Relaxed surfaces of Pd3Pb3Bi4 (Cmcm)

Miller indices refer to the conventional cell with roughly a = 4.7 Å, b = 32.7 Å, c = 6.7 Å. A slab's termination, or an adsorbate's site, needn't be the most stable one. Unless it was free, the lattice is the bulk crystal's, which may come from another functional.

A (010) slab with H added as an adsorbate (Bi16HPb12Pd12), relaxed in r2SCAN with the first 16 atoms held:
41
Lattice="4.7473 6.7703 0 -4.7473 6.7703 0 0 0 29.3376" pbc="T T F"
Pb 0 0.077 6.372
Pb 0 3.304 6.374
Pb 0 6.848 6.372
Pb 0 10.074 6.374
Pb -2.374 3.429 8.567
Pb 2.374 3.429 8.567
Pb -2.374 6.733 8.567
Pb 2.374 6.733 8.567
Pd 0 1.693 8.77
Pd 0 8.463 8.77
Bi 0 0.001 11.066
Bi 0 3.384 11.066
Pd -2.374 5.078 11.054
Pd 2.374 5.078 11.054
Bi 0 6.772 11.066
Bi 0 10.154 11.066
Pd 0.005 1.699 13.513
Bi -2.373 3.391 13.489
Bi 2.369 3.398 13.498
Bi -2.374 6.768 13.514
Bi 2.379 6.773 13.509
Pd -0.003 8.464 13.512
Bi 0.002 3.384 15.931
Pd -2.377 5.08 15.938
Bi 0.011 6.762 15.918
Bi 4.74 6.773 15.934
Bi -0.001 10.147 15.925
Pd 2.382 5.075 15.955
Bi -2.37 6.779 18.406
Pd -0.02 8.451 18.406
Bi -2.387 10.115 18.372
Bi 2.364 10.096 18.357
Pd 0.017 1.689 18.47
Bi 2.389 6.765 18.471
Pd -2.344 5.032 20.547
Pd 2.343 4.958 20.641
Pb -0.014 6.737 20.864
Pb 0.031 10.052 20.882
Pb 0.027 13.472 20.865
Pb -0.129 3.223 21.008
H 1.952 3.826 21.766

A (010) slab with H added as an adsorbate (Bi16HPb12Pd12), relaxed in r2SCAN with the first 24 atoms held:
41
Lattice="4.7473 6.7703 0 -4.7473 6.7703 0 0 0 29.3376" pbc="T T F"
Pb 0 0.025 5.959
Pb 0 3.357 5.957
Pb 0 6.795 5.959
Pb 0 10.127 5.957
Pd -2.374 5.074 6.257
Pd 2.374 5.074 6.257
Pd 0 1.692 8.403
Bi -2.374 6.799 8.418
Bi 2.374 6.799 8.418
Pd 0 8.462 8.403
Bi -2.374 10.124 8.42
Bi 2.374 10.124 8.42
Bi 0 0.002 10.905
Bi 0 3.383 10.905
Pd -2.374 5.078 10.877
Pd 2.374 5.078 10.877
Bi 0 6.772 10.905
Bi 0 10.154 10.905
Bi -2.374 3.387 13.329
Bi 2.374 3.387 13.329
Bi -2.374 6.768 13.329
Bi 2.374 6.768 13.329
Pd 0 1.693 13.357
Pd 0 8.463 13.357
Bi -0.015 6.741 15.74
Bi 0.015 13.512 15.74
Bi -0.017 3.35 15.805
Pd -2.374 5.038 15.815
Pd 2.374 5.066 15.788
Bi 0.017 10.121 15.805
Pd 0.041 1.65 18.119
Pd -0.041 8.42 18.119
Pb 2.374 3.417 18.205
Pb 2.374 6.742 18.205
Pb -2.374 3.387 18.315
Pb -2.374 6.674 18.264
Pb 0.049 6.308 20.253
Pb -0.049 13.078 20.253
Pb 0.34 2.655 20.762
Pb -0.34 9.425 20.762
H -2.374 9.106 20.978

A (010) slab with CO added as an adsorbate (Bi16COPb12Pd12), relaxed in r2SCAN with the first 16 atoms held:
42
Lattice="4.7473 6.7703 0 -4.7473 6.7703 0 0 0 29.3376" pbc="T T F"
Pb 0 0.077 6.372
Pb 0 3.304 6.374
Pb 0 6.848 6.372
Pb 0 10.074 6.374
Pb -2.374 3.429 8.567
Pb 2.374 3.429 8.567
Pb -2.374 6.733 8.567
Pb 2.374 6.733 8.567
Pd 0 1.693 8.77
Pd 0 8.463 8.77
Bi 0 0.001 11.066
Bi 0 3.384 11.066
Pd -2.374 5.078 11.054
Pd 2.374 5.078 11.054
Bi 0 6.772 11.066
Bi 0 10.154 11.066
Pd 0 1.692 13.505
Bi -2.374 3.384 13.504
Bi 2.374 3.399 13.518
Bi -2.374 6.771 13.503
Bi 2.374 6.756 13.518
Pd 0 8.463 13.505
Bi 0.019 3.377 15.924
Pd -2.374 5.077 15.926
Bi 0.019 6.777 15.924
Bi 4.728 6.777 15.924
Bi -0.019 10.148 15.924
Pd 2.374 5.077 16.029
Bi -2.374 6.811 18.337
Bi 2.374 10.114 18.338
Pd 0 1.691 18.386
Pd 0 8.462 18.386
Bi 2.374 3.411 18.534
Bi 2.374 6.742 18.533
Pd -2.374 5.078 20.504
Pb -0.099 3.319 20.857
Pd 2.374 5.076 20.902
Pb -4.65 6.836 20.863
Pb -0.098 6.836 20.863
Pb 0.099 10.089 20.857
C 2.374 5.07 22.817
O 2.374 5.067 23.961
